Relaxed point defects in In3GaSe3 (Pnnm)

Each is one defect in a periodic cell, named by the atoms that it adds and removes. Nearby atoms may have rearranged, and its site needn't be the most stable one. Unless it was free, the lattice is the bulk crystal's, which may come from another functional.

One In vacancy (Ga12In35Se36, charge +1), relaxed in r2SCAN:
83
Lattice="0 0 -11.9613 0 -12.342 0 -15.5248 0 0" pbc="T T T"
In -4.983 -8.777 -11.958
Ga -14.844 -8.049 -11.957
In -6.519 -4.844 -11.958
In -12.106 -10.348 -9.974
Se -0.831 -8.056 -9.977
Se -11.241 -7.854 -9.969
Se -4.266 -4.562 -9.999
Se -14.722 -4.321 -9.973
Se -9.327 -4.23 -9.976
Ga -8.43 -1.894 -9.976
In -10.559 -0.361 -9.983
In -5.027 -12.102 -9.877
In -1.08 -10.969 -9.926
Ga -7.149 -10.527 -9.897
Se -6.236 -8.088 -9.866
In -3.487 -2.109 -9.885
In -14.327 -1.157 -9.892
In -2.826 -5.805 -8.059
Se -3.514 -10.688 -7.991
Se -13.929 -10.392 -7.985
Ga -14.854 -8.051 -7.995
In -12.71 -6.53 -7.984
In -6.526 -4.816 -7.996
In -11.13 -4.192 -7.984
Se -6.945 -1.879 -7.976
Se -1.573 -1.922 -8
Se -12.002 -1.69 -7.975
Se -8.628 -10.466 -7.934
In -4.302 -8.178 -7.926
In -8.886 -7.457 -7.931
Ga -0.724 -4.26 -7.948
In -4.961 -12.015 -5.982
In -1.088 -11.017 -5.989
Ga -7.086 -10.472 -5.975
In -12.138 -10.368 -5.978
Se -6.154 -8.142 -5.976
Se -0.793 -8.055 -5.981
Se -11.29 -7.856 -5.984
Se -4.205 -4.489 -5.974
Se -14.722 -4.268 -5.991
Se -9.346 -4.231 -5.982
In -3.366 -1.991 -5.985
Ga -8.442 -1.899 -5.983
In -14.385 -1.319 -5.989
In -10.549 -0.343 -5.981
Se -3.496 -10.695 -3.986
Se -13.942 -10.384 -3.976
Se -8.628 -10.44 -4.018
In -4.275 -8.183 -4.045
Ga -14.857 -8.041 -3.968
In -8.882 -7.399 -4.04
In -12.711 -6.524 -3.988
Ga -0.715 -4.251 -4.021
In -11.14 -4.18 -3.987
Se -6.948 -1.887 -3.995
Se -1.568 -1.913 -3.974
Se -12.005 -1.678 -3.983
In -2.809 -5.803 -3.898
In -6.508 -4.824 -3.938
In -5.019 -12.097 -2.089
Ga -7.14 -10.521 -2.07
Se -6.206 -8.092 -2.105
In -3.481 -2.104 -2.088
In -14.335 -1.132 -2.091
In -1.082 -10.949 -2.027
In -12.113 -10.343 -1.99
Se -0.825 -8.03 -1.974
Se -11.253 -7.847 -2.003
Se -4.254 -4.562 -1.957
Se -14.696 -4.277 -2.007
Se -9.336 -4.225 -1.994
Ga -8.435 -1.892 -1.993
In -10.557 -0.35 -1.988
Se -3.518 -10.817 -0.001
Se -13.928 -10.394 0.001
Se -8.543 -10.411 -0.003
In -8.886 -7.391 -0.003
In -12.697 -6.537 0
In -11.141 -4.185 -0.003
Ga -0.314 -3.774 -0.01
Se -6.932 -1.883 -0.008
Se -1.715 -1.879 -0.006
Se -12.029 -1.684 0.001

One In vacancy (Ga12In35Se36, charge +3), relaxed in r2SCAN:
83
Lattice="0 0 -11.9613 0 -12.342 0 -15.5248 0 0" pbc="T T T"
Se -8.648 -10.543 -11.955
Se -6.938 -1.876 -11.954
In -4.821 -11.829 -10.123
In -1.179 -10.868 -10.019
Ga -7.091 -10.451 -10.034
In -12.185 -10.412 -9.988
Se -0.803 -8.013 -9.994
Se -11.16 -7.916 -9.959
Se -4.287 -4.499 -10.013
Se -9.349 -4.248 -9.97
Ga -8.441 -1.899 -9.986
In -3.401 -1.948 -9.986
In -10.597 -0.393 -9.982
Se -14.609 -4.277 -9.925
In -14.471 -1.235 -9.907
Se -6.938 -7.967 -9.551
In -9.23 -8.422 -8.172
Se -3.564 -10.583 -8.014
Se -13.965 -10.371 -7.971
In -4.634 -8.115 -7.963
Ga -14.826 -8.031 -7.986
In -12.68 -6.504 -7.985
In -2.871 -5.878 -8.018
Ga -0.711 -4.347 -8.004
In -11.163 -4.144 -7.99
Se -1.555 -1.996 -8.01
Se -6.949 -1.831 -7.98
Se -12.05 -1.657 -7.96
Se -8.491 -10.908 -7.924
In -6.669 -4.759 -7.925
Se -10.945 -7.882 -6.159
In -4.85 -12.041 -5.991
In -1.046 -10.986 -6.01
In -12.071 -10.346 -6.038
Se -0.817 -8.028 -6.011
Se -4.234 -4.528 -5.976
Se -14.741 -4.338 -6.013
Se -9.32 -4.253 -6.012
In -3.32 -2.047 -5.983
Ga -8.432 -1.904 -5.971
In -14.462 -1.395 -5.976
In -10.569 -0.371 -5.963
Ga -7.019 -10.573 -5.829
Se -6.275 -8.196 -5.849
Se -13.89 -10.344 -4.051
Ga -14.818 -8.044 -4.056
Se -3.464 -10.664 -3.951
In -12.754 -6.391 -3.971
In -2.826 -5.943 -3.976
In -6.701 -4.83 -4.035
Ga -0.704 -4.371 -4.012
In -11.096 -4.119 -4.019
Se -1.532 -2.016 -3.971
Se -6.933 -1.897 -3.987
Se -12.024 -1.633 -3.965
Se -8.581 -10.575 -3.931
In -4.503 -8.2 -3.793
In -8.626 -7.565 -3.822
Se -14.564 -4.287 -2.065
In -14.466 -1.175 -2.096
In -1.182 -10.893 -1.984
In -12.098 -10.291 -2.021
Se -0.769 -8.029 -2.025
Se -11.262 -7.773 -2.049
Se -4.298 -4.543 -1.99
Se -9.338 -4.213 -1.996
In -3.41 -1.997 -2.023
Ga -8.42 -1.87 -1.991
In -10.543 -0.307 -1.977
In -4.877 -11.921 -1.906
Ga -7.073 -10.456 -1.924
Se -6.278 -8.131 -1.819
In -12.776 -6.374 -0.153
Se -3.327 -10.544 -0.05
In -8.764 -7.547 -0.092
Se -13.976 -10.361 -0.039
Ga -14.824 -8.037 -0.007
In -2.672 -5.317 -0.031
In -6.735 -4.858 -0.006
In -11.136 -4.102 0
Ga -0.35 -4.108 -0.016
Se -1.486 -1.919 -0.024
Se -12.088 -1.62 -0.02

One In vacancy (Ga12In35Se36, charge -1), relaxed in r2SCAN:
83
Lattice="0 0 -11.9613 0 -12.342 0 -15.5248 0 0" pbc="T T T"
Se -8.624 -10.477 -11.954
Se -13.941 -10.392 -11.957
Ga -14.812 -8.032 -11.957
In -12.636 -6.565 -11.958
Se -11.997 -1.681 -11.956
In -4.965 -11.968 -9.964
In -1.107 -11.013 -9.971
Ga -7.125 -10.475 -10.022
In -12.129 -10.328 -9.96
Se -6.22 -8.13 -9.989
Se -0.798 -8.056 -9.968
Se -11.239 -7.846 -9.964
Se -4.249 -4.46 -9.973
Se -14.723 -4.285 -9.968
Se -9.339 -4.231 -9.968
In -3.377 -1.956 -9.973
Ga -8.449 -1.887 -9.971
In -14.4 -1.321 -9.966
In -10.545 -0.315 -9.986
Se -3.503 -10.634 -7.977
Se -8.57 -10.464 -7.975
Se -13.961 -10.394 -7.974
In -4.426 -8.149 -8.004
Ga -14.841 -8.035 -7.964
In -8.864 -7.506 -8.05
In -12.67 -6.576 -7.995
In -2.827 -5.825 -7.981
In -6.661 -4.864 -8.003
Ga -0.693 -4.294 -7.976
In -11.157 -4.201 -7.976
Se -6.953 -1.903 -7.976
Se -1.568 -1.944 -7.977
Se -12.008 -1.693 -7.977
In -4.943 -11.975 -5.981
In -1.101 -11.024 -5.971
Ga -7.087 -10.467 -5.979
In -12.156 -10.367 -5.976
Se -6.191 -8.121 -5.976
Se -0.814 -8.063 -5.973
Se -11.252 -7.881 -5.976
Se -4.259 -4.468 -5.981
Se -14.731 -4.282 -5.983
Se -9.342 -4.222 -5.981
In -3.378 -1.97 -5.984
Ga -8.446 -1.879 -5.981
In -14.402 -1.328 -5.979
In -10.579 -0.353 -5.983
Se -3.51 -10.648 -3.985
Se -8.567 -10.465 -3.974
Se -13.96 -10.393 -3.977
In -4.415 -8.155 -3.954
Ga -14.841 -8.038 -3.986
In -12.674 -6.57 -3.955
In -2.825 -5.825 -3.991
In -6.662 -4.86 -3.99
Ga -0.691 -4.294 -3.989
In -11.154 -4.199 -3.987
Se -6.954 -1.901 -3.99
Se -1.572 -1.947 -3.989
Se -12.006 -1.69 -3.976
In -8.849 -7.506 -3.891
In -4.97 -11.971 -1.987
In -1.107 -11.014 -1.986
In -12.123 -10.323 -1.992
Se -6.216 -8.126 -1.973
Se -0.8 -8.055 -1.98
Se -11.23 -7.844 -1.99
Se -4.253 -4.465 -1.993
Se -14.722 -4.283 -2.002
Se -9.338 -4.231 -1.992
In -3.384 -1.961 -1.992
Ga -8.451 -1.885 -1.991
In -14.397 -1.318 -1.993
In -10.55 -0.315 -1.98
Ga -7.125 -10.473 -1.929
Se -3.507 -10.637 -0.002
In -4.41 -8.146 0.001
In -2.821 -5.82 -0.006
In -6.68 -4.883 -0.002
Ga -0.683 -4.297 -0.002
In -11.144 -4.193 -0.001
Se -6.951 -1.907 -0.005
Se -1.562 -1.948 -0.004

One In vacancy (Ga12In35Se36, charge -3), relaxed in r2SCAN:
83
Lattice="0 0 -11.9613 0 -12.342 0 -15.5248 0 0" pbc="T T T"
Se -8.593 -10.478 -11.959
In -8.739 -7.511 -11.958
In -4.879 -11.853 -10.083
In -1.254 -11.062 -10.099
In -12.149 -10.36 -9.972
Ga -7.07 -10.401 -9.968
Se -6.317 -8.058 -9.981
Se -0.798 -8.086 -9.966
Se -11.254 -7.87 -9.979
Se -4.277 -4.407 -9.959
Se -9.333 -4.223 -9.965
Ga -8.436 -1.875 -9.981
In -3.393 -1.915 -9.997
In -14.47 -1.382 -10.01
In -10.565 -0.344 -9.962
Se -14.69 -4.29 -9.942
In -4.474 -8.095 -8.093
Se -3.523 -10.581 -7.984
Se -8.584 -10.491 -7.963
Se -13.961 -10.421 -7.981
Ga -14.819 -8.064 -7.987
In -8.614 -7.429 -8.024
In -12.675 -6.557 -7.975
In -2.829 -5.799 -8.042
In -6.548 -4.777 -7.988
Ga -0.66 -4.314 -8.006
In -11.147 -4.198 -7.977
Se -1.553 -1.955 -7.992
Se -6.961 -1.871 -7.971
Se -12.009 -1.689 -7.97
In -4.933 -11.953 -5.983
In -1.139 -10.985 -5.981
Ga -7.105 -10.492 -5.98
In -12.154 -10.337 -5.988
Se -6.183 -8.147 -5.983
Se -0.783 -8.06 -5.981
Se -11.268 -7.868 -5.99
Se -4.214 -4.438 -5.988
Se -14.728 -4.3 -5.995
Se -9.353 -4.201 -5.981
Ga -8.467 -1.872 -5.982
In -3.339 -1.937 -5.988
In -14.43 -1.323 -5.984
In -10.575 -0.321 -5.982
Se -3.531 -10.572 -3.994
Se -8.587 -10.488 -3.993
Se -13.947 -10.42 -3.986
Ga -14.815 -8.064 -3.98
In -12.67 -6.557 -4
In -6.525 -4.781 -3.966
Ga -0.658 -4.314 -3.979
In -11.157 -4.188 -3.993
Se -1.548 -1.954 -3.991
Se -6.956 -1.879 -3.998
Se -12.013 -1.678 -3.983
In -4.485 -8.086 -3.865
In -8.606 -7.418 -3.943
In -2.831 -5.794 -3.93
In -12.137 -10.354 -1.996
Ga -7.073 -10.402 -1.995
Se -6.327 -8.057 -1.977
Se -0.801 -8.096 -2.003
Se -11.247 -7.862 -1.997
Se -4.267 -4.395 -2.01
Se -14.694 -4.297 -2.042
Se -9.336 -4.223 -2.008
Ga -8.432 -1.879 -1.985
In -3.385 -1.903 -1.984
In -10.556 -0.34 -2.001
In -4.875 -11.847 -1.884
In -1.261 -11.073 -1.876
In -14.475 -1.388 -1.947
Se -13.945 -10.389 -0.007
Se -3.53 -10.427 -0.004
Ga -14.847 -8.035 -0.008
In -12.688 -6.547 -0.006
In -3.074 -6.442 -0.005
In -6.501 -4.963 -0.005
Ga -0.88 -4.56 -0.005
In -11.13 -4.202 -0.006
Se -1.579 -2.007 -0.008
Se -6.944 -1.91 -0.004
Se -11.984 -1.696 0.001

One In vacancy (Ga12In35Se36, charge +2, atomic moments summing to 0.7 μB), relaxed in r2SCAN:
83
Lattice="0 0 -11.9613 0 -12.342 0 -15.5248 0 0" pbc="T T T"
Se -8.652 -10.518 -11.958
Se -6.939 -1.893 -11.959
In -4.827 -11.823 -10.119
In -1.203 -10.903 -10.008
Ga -7.098 -10.456 -10.042
In -12.174 -10.414 -9.986
Se -0.811 -8.015 -9.988
Se -4.272 -4.487 -10.014
Se -9.349 -4.254 -9.971
Ga -8.44 -1.908 -9.989
In -3.392 -1.936 -9.986
In -10.59 -0.399 -9.991
Se -11.157 -7.914 -9.95
Se -14.603 -4.269 -9.921
In -14.453 -1.22 -9.908
Se -6.931 -7.976 -9.56
In -9.217 -8.419 -8.163
Se -3.599 -10.56 -8.003
Se -13.949 -10.37 -7.972
In -4.657 -8.103 -7.954
Ga -14.83 -8.032 -7.992
In -12.675 -6.519 -7.979
In -2.872 -5.875 -8.017
Ga -0.707 -4.347 -7.998
In -11.156 -4.159 -7.987
Se -1.557 -1.997 -8.01
Se -6.948 -1.847 -7.987
Se -12.031 -1.673 -7.961
Se -8.497 -10.912 -7.923
In -6.656 -4.767 -7.93
Se -10.957 -7.886 -6.165
In -4.864 -12.026 -5.975
In -1.078 -10.992 -6.026
In -12.067 -10.352 -6.036
Se -0.821 -8.033 -6.016
Se -4.229 -4.514 -5.976
Se -14.735 -4.327 -6.015
Se -9.31 -4.261 -6.013
In -3.322 -2.03 -5.987
Ga -8.43 -1.909 -5.973
In -14.445 -1.367 -5.98
In -10.565 -0.382 -5.963
Ga -7.037 -10.574 -5.815
Se -6.3 -8.191 -5.85
Se -13.894 -10.35 -4.059
Ga -14.825 -8.049 -4.06
Se -3.474 -10.65 -3.96
In -12.756 -6.405 -3.975
In -2.822 -5.941 -3.983
In -6.687 -4.835 -4.028
Ga -0.698 -4.37 -4.017
In -11.09 -4.14 -4.021
Se -1.537 -2.017 -3.977
Se -6.937 -1.907 -3.987
Se -12.016 -1.661 -3.974
Se -8.593 -10.548 -3.918
In -4.509 -8.193 -3.803
In -8.62 -7.505 -3.789
Se -14.557 -4.288 -2.071
In -14.452 -1.168 -2.095
In -1.195 -10.921 -1.975
In -12.121 -10.302 -2.021
Se -0.765 -8.028 -2.024
Se -11.307 -7.786 -2.05
Se -4.273 -4.536 -1.99
Se -9.341 -4.207 -1.997
In -3.401 -1.988 -2.022
Ga -8.425 -1.865 -1.988
In -10.547 -0.308 -1.989
In -4.882 -11.915 -1.904
Ga -7.073 -10.443 -1.926
Se -6.235 -8.137 -1.814
In -8.772 -7.499 -0.116
In -12.776 -6.393 -0.147
Se -3.364 -10.532 -0.049
Se -13.968 -10.365 -0.026
Ga -14.832 -8.041 0.001
In -2.654 -5.311 -0.028
In -6.715 -4.88 -0.013
In -11.134 -4.116 -0.001
Ga -0.336 -4.108 -0.016
Se -1.479 -1.918 -0.027
Se -12.076 -1.638 -0.019

One In vacancy (Ga12In35Se36, charge -2, atomic moments summing to 0.6 μB), relaxed in r2SCAN:
83
Lattice="0 0 -11.9613 0 -12.342 0 -15.5248 0 0" pbc="T T T"
Se -8.599 -10.495 -11.957
In -8.748 -7.549 -11.955
In -4.894 -11.875 -10.076
In -1.246 -11.045 -10.063
In -12.159 -10.368 -9.97
Ga -7.078 -10.408 -9.97
Se -6.307 -8.071 -9.989
Se -0.824 -8.067 -9.981
Se -11.246 -7.886 -9.973
Se -4.248 -4.479 -9.986
Se -14.683 -4.263 -9.959
Se -9.344 -4.233 -9.965
In -3.428 -1.955 -9.974
Ga -8.437 -1.89 -9.98
In -14.429 -1.289 -9.975
In -10.567 -0.354 -9.97
In -4.484 -8.138 -8.087
Se -3.529 -10.615 -7.982
Se -8.593 -10.506 -7.966
Se -13.979 -10.407 -7.983
Ga -14.847 -8.049 -7.995
In -8.613 -7.463 -8.03
In -12.673 -6.575 -7.976
In -2.832 -5.85 -8.007
In -6.599 -4.808 -7.974
Ga -0.685 -4.322 -7.989
In -11.162 -4.197 -7.982
Se -1.565 -1.973 -7.996
Se -6.964 -1.894 -7.973
Se -12.017 -1.688 -7.968
In -4.946 -11.973 -5.98
In -1.138 -10.983 -5.976
Ga -7.116 -10.505 -5.98
In -12.175 -10.334 -5.988
Se -6.19 -8.163 -5.982
Se -0.806 -8.052 -5.98
Se -11.278 -7.863 -5.991
Se -4.224 -4.461 -5.989
Se -14.727 -4.301 -5.99
Se -9.365 -4.216 -5.984
In -3.35 -1.956 -5.987
Ga -8.475 -1.885 -5.985
In -14.441 -1.33 -5.988
In -10.578 -0.313 -5.983
Se -3.537 -10.611 -3.989
Se -8.592 -10.496 -3.988
Se -13.966 -10.408 -3.983
Ga -14.841 -8.048 -3.972
In -12.663 -6.579 -4
In -2.829 -5.848 -3.97
In -6.582 -4.803 -3.996
Ga -0.686 -4.313 -3.987
In -11.163 -4.196 -3.989
Se -1.57 -1.967 -3.98
Se -6.962 -1.891 -4.003
Se -12.019 -1.687 -3.989
In -4.489 -8.132 -3.873
In -8.607 -7.447 -3.932
In -12.146 -10.367 -2
Ga -7.08 -10.403 -1.991
Se -6.309 -8.067 -1.969
Se -0.824 -8.062 -1.983
Se -11.237 -7.883 -2.005
Se -4.245 -4.477 -1.984
Se -14.686 -4.253 -2.024
Se -9.339 -4.233 -2.008
In -3.43 -1.951 -1.998
Ga -8.432 -1.89 -1.986
In -14.432 -1.274 -1.998
In -10.563 -0.357 -2.001
In -4.895 -11.87 -1.879
In -1.251 -11.045 -1.907
Se -3.505 -10.499 -0.001
Se -13.961 -10.404 -0.007
Ga -14.848 -8.052 -0.005
In -12.665 -6.587 -0.008
In -2.723 -5.94 -0.006
In -6.586 -4.973 -0.004
In -11.137 -4.216 -0.009
Ga -0.636 -4.245 -0.008
Se -6.945 -1.92 -0.003
Se -1.574 -1.928 -0.007
Se -12.003 -1.709 -0.002

One Ga vacancy (Ga11In36Se36, charge -1), relaxed in r2SCAN:
83
Lattice="0 0 -11.9613 0 -12.342 0 -15.5248 0 0" pbc="T T T"
Se -8.581 -10.436 -11.959
In -9.027 -7.47 -11.956
In -12.922 -6.335 -11.954
Ga -7.09 -10.507 -9.963
In -12.175 -10.293 -9.971
Se -6.172 -8.16 -9.978
Se -0.872 -8.023 -9.982
Se -11.381 -7.769 -9.984
Se -4.036 -4.533 -10.043
Se -9.345 -4.166 -10.002
In -3.238 -1.983 -10.032
Ga -8.453 -1.82 -9.982
In -14.467 -1.641 -9.981
In -10.593 -0.291 -9.971
In -4.993 -12.109 -9.914
In -1.015 -11.116 -9.941
Se -14.584 -4.473 -9.827
In -12.907 -6.257 -8.071
In -6.644 -4.845 -8.067
Se -3.532 -10.67 -7.98
Se -8.599 -10.453 -7.977
In -4.387 -8.16 -7.956
Ga -14.856 -8.02 -7.959
In -9.048 -7.509 -8.007
Ga -0.593 -4.357 -7.963
Se -1.54 -2.01 -7.955
Se -6.926 -1.857 -8.012
Se -11.95 -1.64 -7.952
Se -13.934 -10.347 -7.947
In -2.761 -5.846 -7.926
In -11.064 -4.143 -7.94
In -4.945 -11.984 -5.978
In -1.139 -11.023 -5.965
Ga -7.098 -10.464 -5.986
In -12.059 -10.257 -5.983
Se -6.226 -8.108 -5.987
Se -0.841 -8.079 -5.972
Se -11.237 -7.783 -5.983
Se -4.31 -4.493 -5.983
Se -14.658 -4.275 -5.986
Se -9.207 -4.18 -5.985
In -3.388 -2.005 -5.984
Ga -8.39 -1.805 -5.985
In -14.397 -1.285 -5.983
In -10.536 -0.287 -5.99
In -2.758 -5.844 -4.05
Se -3.543 -10.663 -3.99
Se -8.601 -10.462 -3.985
Se -13.922 -10.327 -4.008
In -4.395 -8.152 -4.011
Ga -14.858 -8.013 -3.991
In -9.051 -7.527 -3.976
Ga -0.593 -4.351 -4.005
In -11.073 -4.132 -4.034
Se -1.537 -2.006 -4.018
Se -6.921 -1.872 -3.96
Se -11.95 -1.625 -4.012
In -12.91 -6.248 -3.885
In -6.649 -4.872 -3.905
Se -14.575 -4.45 -2.153
In -4.995 -12.108 -2.043
In -1.013 -11.141 -2.002
Ga -7.094 -10.507 -2.002
In -12.16 -10.28 -1.991
Se -6.187 -8.155 -1.992
Se -0.87 -8.039 -1.979
Se -11.368 -7.757 -1.981
Se -9.35 -4.167 -1.969
Ga -8.452 -1.824 -1.99
In -14.467 -1.624 -1.989
In -10.585 -0.282 -2.005
Se -4.023 -4.529 -1.926
In -3.233 -1.977 -1.938
Se -3.495 -10.842 -0.004
Se -13.999 -10.364 -0.005
In -4.458 -8.463 -0.009
Ga -14.908 -8.031 0
In -2.925 -6.093 -0.007
In -6.642 -4.847 -0.014
In -11.193 -4.113 -0.003
Se -6.94 -1.869 -0.007
Se -1.461 -1.698 -0.003
Se -12.044 -1.616 -0.004

One Ga vacancy (Ga11In36Se36, charge -3), relaxed in r2SCAN:
83
Lattice="0 0 -11.9613 0 -12.342 0 -15.5248 0 0" pbc="T T T"
Se -8.602 -10.46 -11.951
In -4.003 -7.708 -11.958
In -6.47 -4.915 -11.96
Se -12.029 -1.689 -11.96
In -8.835 -7.477 -11.946
In -4.92 -11.94 -10.022
In -1.177 -11.145 -10.021
In -12.175 -10.356 -9.977
Ga -7.075 -10.438 -9.976
Se -6.246 -8.11 -9.988
Se -11.339 -7.846 -9.986
Se -4.297 -4.435 -9.951
Se -9.389 -4.235 -9.966
In -3.415 -1.971 -9.986
Ga -8.47 -1.899 -9.978
In -14.536 -1.563 -10.042
In -10.595 -0.351 -9.967
Se -0.843 -8.148 -9.943
Se -14.651 -4.415 -9.851
In -2.856 -5.81 -8.055
Se -3.552 -10.619 -7.964
Se -13.94 -10.452 -7.955
Se -8.6 -10.481 -7.983
Ga -14.854 -8.126 -7.977
In -4.475 -8.124 -8.012
In -8.823 -7.451 -8.015
In -12.799 -6.486 -7.991
In -6.557 -4.823 -8.029
Ga -0.661 -4.36 -7.984
In -11.187 -4.18 -7.961
Se -1.577 -1.998 -7.986
Se -6.985 -1.901 -7.983
Se -12.034 -1.666 -7.963
In -4.971 -11.995 -5.988
In -1.183 -11.03 -5.972
Ga -7.133 -10.505 -5.984
In -12.09 -10.316 -5.988
Se -6.255 -8.151 -5.983
Se -0.815 -8.124 -5.976
Se -11.265 -7.838 -5.986
Se -4.269 -4.48 -5.989
Se -14.744 -4.331 -5.989
Se -9.374 -4.227 -5.983
In -3.386 -1.993 -5.997
Ga -8.474 -1.9 -5.984
In -14.472 -1.336 -5.975
In -10.581 -0.345 -5.985
Se -3.577 -10.616 -4.008
Se -8.595 -10.489 -3.971
Se -13.915 -10.444 -4.004
Ga -14.841 -8.126 -3.988
In -12.786 -6.487 -3.97
Ga -0.668 -4.356 -3.998
In -11.179 -4.177 -3.999
Se -1.592 -1.999 -3.998
Se -6.983 -1.891 -3.988
Se -12.024 -1.662 -3.989
In -4.491 -8.118 -3.941
In -8.803 -7.464 -3.945
In -2.86 -5.81 -3.921
In -6.552 -4.811 -3.938
Se -14.654 -4.399 -2.142
In -1.19 -11.158 -1.966
Ga -7.081 -10.434 -1.972
In -12.155 -10.343 -1.983
Se -0.835 -8.168 -2.025
Se -6.267 -8.101 -1.967
Se -11.319 -7.837 -1.978
Se -4.297 -4.441 -2.013
Se -9.384 -4.233 -1.995
In -3.424 -1.972 -1.993
Ga -8.468 -1.897 -1.984
In -10.587 -0.343 -1.994
In -4.928 -11.94 -1.94
In -14.537 -1.551 -1.934
Se -3.493 -10.61 -0.008
Se -13.985 -10.417 -0.005
Ga -14.923 -8.081 -0.005
In -12.824 -6.496 0.001
In -1.321 -4.995 -0.024
In -11.19 -4.194 -0.002
Se -1.639 -2.004 -0.013
Se -6.971 -1.925 -0.003

One Ga vacancy (Ga11In36Se36, charge -2, atomic moments summing to 0.6 μB), loosely relaxed in r2SCAN:
83
Lattice="0 0 -11.9613 0 -12.342 0 -15.5248 0 0" pbc="T T T"
Se -8.621 -10.473 -11.954
In -4.034 -7.784 -11.957
In -8.811 -7.49 -11.951
In -4.966 -11.959 -10
In -1.193 -11.072 -10
Ga -7.112 -10.454 -9.968
In -12.176 -10.363 -9.976
Se -6.269 -8.127 -9.982
Se -0.853 -8.089 -9.963
Se -11.303 -7.865 -9.983
Se -4.104 -4.507 -10.046
Se -9.383 -4.24 -9.976
Ga -8.475 -1.9 -9.985
In -14.544 -1.49 -10.02
In -10.61 -0.365 -9.977
Se -14.804 -4.409 -9.923
In -3.45 -1.974 -9.938
In -6.493 -4.8 -8.106
Se -3.559 -10.642 -7.968
Se -8.622 -10.48 -7.969
Se -13.962 -10.436 -7.967
In -4.484 -8.153 -8.014
Ga -14.858 -8.096 -7.991
In -8.751 -7.441 -8.015
In -12.748 -6.532 -7.983
In -2.837 -5.865 -8.01
In -11.172 -4.192 -7.973
Se -1.591 -1.998 -7.966
Se -6.987 -1.898 -7.985
Se -12.038 -1.688 -7.972
Ga -0.694 -4.356 -7.944
In -4.984 -12.004 -5.982
In -1.167 -11.024 -5.971
Ga -7.142 -10.51 -5.983
In -12.132 -10.329 -5.986
Se -6.248 -8.155 -5.98
Se -0.814 -8.103 -5.978
Se -11.281 -7.844 -5.983
Se -4.306 -4.495 -5.981
Se -14.71 -4.323 -5.996
Se -9.369 -4.249 -5.981
In -3.411 -2.005 -5.989
Ga -8.481 -1.919 -5.984
In -14.465 -1.329 -5.993
In -10.587 -0.346 -5.988
Se -3.574 -10.643 -4
Se -8.615 -10.494 -3.98
Se -13.947 -10.425 -3.994
Ga -14.856 -8.094 -3.973
In -8.751 -7.474 -3.951
In -12.749 -6.526 -3.985
In -2.829 -5.868 -3.964
Ga -0.689 -4.352 -4.04
In -11.181 -4.183 -3.996
Se -1.594 -1.998 -4.012
Se -6.984 -1.9 -3.987
Se -12.041 -1.676 -3.989
In -4.486 -8.152 -3.94
In -6.493 -4.807 -3.844
Se -14.8 -4.39 -2.066
In -1.2 -11.092 -1.965
Ga -7.11 -10.454 -1.981
In -12.163 -10.35 -1.987
Se -6.28 -8.121 -1.975
Se -0.848 -8.109 -2.003
Se -11.293 -7.853 -1.991
Se -9.386 -4.238 -1.997
In -3.447 -1.977 -2.034
Ga -8.474 -1.9 -1.986
In -14.54 -1.476 -1.966
In -10.602 -0.356 -1.993
In -4.967 -11.962 -1.949
Se -4.071 -4.518 -1.906
Se -3.529 -10.667 -0.002
Se -13.989 -10.417 -0.005
Ga -14.9 -8.071 -0.004
In -12.767 -6.534 -0.003
In -6.427 -4.915 -0.009
In -1.261 -4.638 -0.019
In -11.185 -4.201 -0.006
Se -6.967 -1.927 -0.007
Se -1.664 -1.903 -0.004
Se -12.052 -1.703 -0.002

One Se vacancy (Ga12In36Se35, charge +2), relaxed in r2SCAN:
83
Lattice="0 0 -11.9613 0 -12.342 0 -15.5248 0 0" pbc="T T T"
Se -13.912 -10.345 -11.959
Ga -14.829 -7.997 -11.958
In -8.871 -7.505 -11.958
In -4.89 -7.453 -11.951
In -12.673 -6.521 -11.955
In -0.941 -11.023 -10.052
Ga -7.169 -10.553 -9.988
Se -0.831 -8.019 -9.999
Se -4.228 -4.449 -9.958
Se -9.303 -4.251 -9.974
Se -14.672 -4.243 -9.968
In -3.315 -1.984 -9.966
Ga -8.478 -1.908 -9.962
In -10.578 -0.336 -9.967
In -12.127 -10.326 -9.943
Se -6.294 -8.226 -9.879
Se -11.236 -7.839 -9.941
In -14.328 -1.323 -9.927
In -5.261 -12.327 -9.664
Se -3.531 -10.733 -8.09
Se -14.044 -10.345 -8.025
In -4.333 -8.212 -7.992
Ga -14.886 -7.97 -7.989
In -12.711 -6.495 -7.957
In -2.788 -5.843 -7.995
In -6.622 -4.933 -7.967
Ga -0.671 -4.281 -7.977
Se -6.887 -1.878 -8.028
Se -1.542 -1.932 -7.971
Se -11.973 -1.697 -7.965
Se -8.6 -10.493 -7.943
In -8.883 -7.526 -7.894
In -11.082 -4.197 -7.943
In -4.88 -11.972 -5.982
In -1.127 -11 -5.985
Ga -7.057 -10.501 -5.98
In -12.274 -10.377 -5.98
Se -6.115 -8.168 -5.975
Se -0.844 -8.003 -5.977
Se -11.343 -7.903 -5.973
Se -4.234 -4.515 -5.988
Se -14.705 -4.268 -5.988
Se -9.232 -4.126 -5.981
In -3.373 -2.009 -5.986
Ga -8.391 -1.75 -5.983
In -14.393 -1.321 -5.988
In -10.584 -0.293 -5.987
Se -8.6 -10.484 -4.016
In -4.322 -8.216 -3.966
Ga -14.888 -7.971 -3.97
In -8.887 -7.523 -4.039
In -12.71 -6.503 -3.989
In -2.784 -5.843 -3.99
In -6.625 -4.935 -4.016
Ga -0.672 -4.276 -3.992
In -11.085 -4.202 -4.023
Se -1.545 -1.926 -4.001
Se -11.975 -1.707 -3.998
Se -3.525 -10.737 -3.888
Se -14.055 -10.356 -3.935
Se -6.882 -1.86 -3.945
In -5.266 -12.332 -2.299
Se -6.274 -8.223 -2.078
Ga -7.162 -10.544 -1.98
In -12.137 -10.336 -2.022
Se -0.833 -8.007 -1.954
Se -11.244 -7.851 -2.014
Se -4.223 -4.447 -2.013
Se -14.671 -4.236 -2.01
Se -9.299 -4.247 -1.992
In -3.312 -1.978 -2.001
Ga -8.478 -1.902 -2.007
In -14.33 -1.32 -2.045
In -10.583 -0.34 -2.013
In -0.945 -11.009 -1.901
Se -8.646 -10.507 -0.003
In -2.699 -5.713 -0.013
In -6.581 -4.775 -0.021
In -11.127 -4.181 -0.004
Ga -0.579 -4.193 -0.005
Se -6.968 -1.994 -0.006
Se -1.545 -1.883 -0.004
Se -12.008 -1.683 0
